Relaxed structures: R-3m GaGeTe(0001) on Cccm SrGa2Te4(010)

6 cells of GaGeTe(0001) on 1 of SrGa2Te4(010), with [10-10] along [100]; the film is strained by −3.7% and −4.2% in the plane and +2.3% along its normal. The learned potential PET-MAD placed the film on the substrate, for up to three pairs of terminations. DFT then relaxed up to 6 Å on each side of the interface, with the rest of the substrate held and the rest of the film rigid, and the same atoms of each slab alone.

The interface (40 Ga, 24 Ge, 8 Sr and 56 Te atoms), relaxed in r2SCAN+rVV10:
128
Lattice="6.7235 0 0 0 11.715 0 0 0 60.48" pbc="T T F"
Sr 0.004 8.78 7.618
Te 1.479 5.846 7.753
Te 5.245 11.707 7.753
Ga 3.486 0.093 9.723
Te 1.787 2.076 9.744
Te 4.939 3.77 9.735
Ga 3.24 5.758 9.723
Ga 0.092 0.115 9.915
Ga 6.631 5.733 9.914
Te 4.923 7.804 9.952
Te 1.805 9.762 9.952
Te 5.052 0.011 11.859
Te 1.675 5.843 11.857
Sr 3.362 2.929 12.741
Sr 3.362 8.786 12.741
Te 1.757 0 13.632
Te 4.967 5.857 13.632
Ga 6.716 0 15.572
Ga 0.008 5.857 15.572
Ga 3.37 0 15.749
Te 5.043 2.04 15.661
Te 1.681 3.817 15.661
Ga 3.354 5.857 15.749
Te 1.681 7.897 15.661
Te 5.043 9.675 15.661
Te 1.605 0 17.69
Te 5.118 5.857 17.69
Sr 0 2.929 18.581
Sr 0 8.786 18.581
Te 5.118 0 19.472
Te 1.605 5.857 19.472
Ga 3.354 0 21.412
Ga 3.37 5.857 21.412
Te 1.681 2.04 21.501
Te 5.043 3.817 21.501
Te 5.043 7.897 21.501
Te 1.681 9.675 21.501
Ga 0.008 0 21.589
Ga 6.716 5.857 21.589
Te 4.967 0 23.53
Te 1.757 5.857 23.53
Sr 3.362 2.929 24.421
Sr 3.362 8.786 24.421
Te 5.026 5.877 25.259
Te 1.701 11.706 25.266
Te 4.968 1.974 27.223
Te 1.762 3.902 27.229
Ga 0.081 5.966 27.185
Ga 6.652 11.626 27.198
Ga 3.438 5.952 27.379
Te 1.755 7.942 27.43
Te 4.975 9.652 27.442
Ga 3.291 11.64 27.384
Te 1.529 0.015 29.321
Te 5.207 5.888 29.309
Sr 6.708 2.956 29.701
Te 3.466 6.997 32.446
Te 0.134 8.94 32.383
Te 3.503 10.868 32.434
Te 3.505 3.083 32.456
Te 0.106 1.122 32.624
Te 0.167 5.019 32.576
Ga 2.443 1.102 33.808
Ga 2.44 5.05 33.843
Ga 5.711 7.054 33.778
Ga 2.344 8.937 33.796
Ga 5.697 10.791 33.825
Ga 5.714 3.093 33.888
Ge 2.384 1.126 36.231
Ge 5.741 6.986 36.215
Ge 2.377 8.941 36.225
Ge 5.744 10.884 36.241
Ge 5.733 3.085 36.279
Ge 2.388 5.03 36.252
Ge 4.626 1.127 37.104
Ge 1.264 3.08 37.104
Ge 4.626 5.032 37.104
Ge 1.264 6.985 37.104
Ge 4.626 8.937 37.104
Ge 1.264 10.89 37.104
Ga 4.628 1.127 39.518
Ga 1.266 3.079 39.518
Ga 4.628 5.032 39.518
Ga 1.266 6.984 39.518
Ga 4.628 8.937 39.518
Ga 1.266 10.889 39.518
Te 0.15 1.128 40.854
Te 3.512 3.081 40.854
Te 0.15 5.033 40.854
Te 3.512 6.986 40.854
Te 0.15 8.938 40.854
Te 3.512 10.891 40.854
Te 4.621 1.129 44.485
Te 1.26 3.082 44.485
Te 4.621 5.034 44.485
Te 1.26 6.987 44.485
Te 4.621 8.939 44.485
Te 1.26 10.892 44.485
Ga 0.143 1.129 45.819
Ga 3.505 3.082 45.819
Ga 0.143 5.034 45.819
Ga 3.505 6.987 45.819
Ga 0.143 8.939 45.819
Ga 3.505 10.892 45.819
Ge 0.14 1.127 48.233
Ge 3.502 3.079 48.233
Ge 0.14 5.032 48.233
Ge 3.502 6.984 48.233
Ge 0.14 8.937 48.233
Ge 3.502 10.889 48.233
Ge 2.386 1.128 49.116
Ge 5.747 3.08 49.116
Ge 2.386 5.033 49.116
Ge 5.747 6.985 49.116
Ge 2.386 8.938 49.116
Ge 5.747 10.89 49.116
Ga 2.393 1.129 51.529
Ga 5.755 3.081 51.529
Ga 2.393 5.034 51.529
Ga 5.755 6.986 51.529
Ga 2.393 8.939 51.529
Ga 5.755 10.891 51.529
Te 4.64 1.13 52.864
Te 1.279 3.082 52.864
Te 4.64 5.035 52.864
Te 1.279 6.987 52.864
Te 4.64 8.94 52.864
Te 1.279 10.892 52.864

The strained slab of R-3m GaGeTe(0001) alone (24 Ga, 24 Ge and 24 Te atoms), relaxed in r2SCAN+rVV10:
72
Lattice="6.7235 0 0 0 11.715 0 0 0 33.6" pbc="T T F"
Te 0.13 1.126 6.621
Te 3.492 3.078 6.621
Te 0.13 5.031 6.621
Te 3.492 6.983 6.621
Te 0.13 8.936 6.621
Te 3.492 10.888 6.621
Ga 2.376 1.126 7.954
Ga 5.738 3.079 7.954
Ga 2.376 5.031 7.954
Ga 5.738 6.984 7.954
Ga 2.376 8.936 7.954
Ga 5.738 10.888 7.954
Ge 2.376 1.127 10.372
Ge 5.738 3.08 10.372
Ge 2.376 5.033 10.372
Ge 5.738 6.985 10.372
Ge 2.376 8.938 10.372
Ge 5.738 10.89 10.372
Ge 4.622 1.128 11.237
Ge 1.26 3.08 11.237
Ge 4.622 5.033 11.237
Ge 1.26 6.985 11.237
Ge 4.622 8.938 11.237
Ge 1.26 10.89 11.237
Ga 4.624 1.127 13.652
Ga 1.262 3.079 13.652
Ga 4.624 5.032 13.652
Ga 1.262 6.984 13.652
Ga 4.624 8.937 13.652
Ga 1.262 10.889 13.652
Te 0.146 1.129 14.987
Te 3.508 3.081 14.987
Te 0.146 5.034 14.987
Te 3.508 6.986 14.987
Te 0.146 8.938 14.987
Te 3.508 10.891 14.987
Te 4.618 1.13 18.619
Te 1.256 3.082 18.619
Te 4.618 5.035 18.619
Te 1.256 6.987 18.619
Te 4.618 8.94 18.619
Te 1.256 10.892 18.619
Ga 0.14 1.129 19.952
Ga 3.501 3.082 19.952
Ga 0.14 5.034 19.952
Ga 3.501 6.987 19.952
Ga 0.14 8.939 19.952
Ga 3.501 10.892 19.952
Ge 0.136 1.127 22.366
Ge 3.498 3.08 22.366
Ge 0.136 5.032 22.366
Ge 3.498 6.984 22.366
Ge 0.136 8.937 22.366
Ge 3.498 10.889 22.366
Ge 2.382 1.128 23.249
Ge 5.744 3.08 23.249
Ge 2.382 5.033 23.249
Ge 5.744 6.985 23.249
Ge 2.382 8.938 23.249
Ge 5.744 10.89 23.249
Ga 2.389 1.129 25.663
Ga 5.751 3.082 25.663
Ga 2.389 5.034 25.663
Ga 5.751 6.987 25.663
Ga 2.389 8.939 25.663
Ga 5.751 10.892 25.663
Te 4.637 1.13 26.998
Te 1.275 3.083 26.998
Te 4.637 5.035 26.998
Te 1.275 6.988 26.998
Te 4.637 8.94 26.998
Te 1.275 10.893 26.998
